Relaxed crystal structures

Hf3Au2B4 (P-3m1), relaxed in r2SCAN:
{"group": "P-3m1", "cell": {"a": 3.159, "c": 13.568}, "sites": [["Hf", "1a", 0, 0, 0], ["Hf", "2c", 0, 0, 0.2527], ["B", "2d", "1/3", "2/3", 0.1274], ["B", "2d", "1/3", "2/3", 0.8707], ["Au", "2d", "1/3", "2/3", 0.415]]}

Hf3Sn2B3 (P-6m2), relaxed in r2SCAN:
{"group": "P-6m2", "cell": {"a": 3.214, "c": 27.388}, "sites": [["Hf", "2g", 0, 0, 0.0605], ["Hf", "2g", 0, 0, 0.237], ["Hf", "2g", 0, 0, 0.358], ["B", "1c", "1/3", "2/3", 0], ["B", "1e", "2/3", "1/3", 0], ["B", "2h", "1/3", "2/3", 0.2974], ["B", "2i", "2/3", "1/3", 0.2976], ["Sn", "2h", "1/3", "2/3", 0.1487], ["Sn", "2h", "1/3", "2/3", 0.4461]]}

Hf3Ga2B4 (P-6m2), relaxed in r2SCAN:
{"group": "P-6m2", "cell": {"a": 3.141, "c": 13.871}, "sites": [["Hf", "1a", 0, 0, 0], ["Hf", "2g", 0, 0, 0.2476], ["B", "2h", "1/3", "2/3", 0.1255], ["B", "2i", "2/3", "1/3", 0.1262], ["Ga", "2h", "1/3", "2/3", 0.4119]]}

Hf3B3Sb2 (P-3m1), relaxed in r2SCAN:
{"group": "P-3m1", "cell": {"a": 3.25, "c": 28.033}, "sites": [["Hf", "2c", 0, 0, 0.0588], ["Hf", "2c", 0, 0, 0.2225], ["Hf", "2c", 0, 0, 0.3401], ["B", "2d", "1/3", "2/3", 0], ["B", "2d", "1/3", "2/3", 0.2812], ["B", "2d", "1/3", "2/3", 0.7182], ["Sb", "2d", "1/3", "2/3", 0.1407], ["Sb", "2d", "1/3", "2/3", 0.4266]]}

Hf3Sn2B3 (P-6m2), relaxed in PBEsol:
{"group": "P-6m2", "cell": {"a": 3.195, "c": 27.234}, "sites": [["Hf", "2g", 0, 0, 0.0605], ["Hf", "2g", 0, 0, 0.237], ["Hf", "2g", 0, 0, 0.358], ["B", "1c", "1/3", "2/3", 0], ["B", "1e", "2/3", "1/3", 0], ["B", "2h", "1/3", "2/3", 0.2975], ["B", "2i", "2/3", "1/3", 0.2976], ["Sn", "2h", "1/3", "2/3", 0.1488], ["Sn", "2h", "1/3", "2/3", 0.4462]]}

Hf3Sn2B3 (Imma), relaxed in r2SCAN:
{"group": "Imma", "cell": {"a": 3.326, "b": 3.102, "c": 49.808}, "sites": [["Hf", "4e", 0, 0.25, 0.5282], ["Hf", "4e", 0, 0.25, 0.6213], ["Hf", "4e", 0, 0.25, 0.3229], ["B", "4e", 0, 0.25, 0.0071], ["B", "4e", 0, 0.25, 0.142], ["B", "4e", 0, 0.25, 0.8432], ["Sn", "4e", 0, 0.25, 0.0746], ["Sn", "4e", 0, 0.25, 0.7784]]}
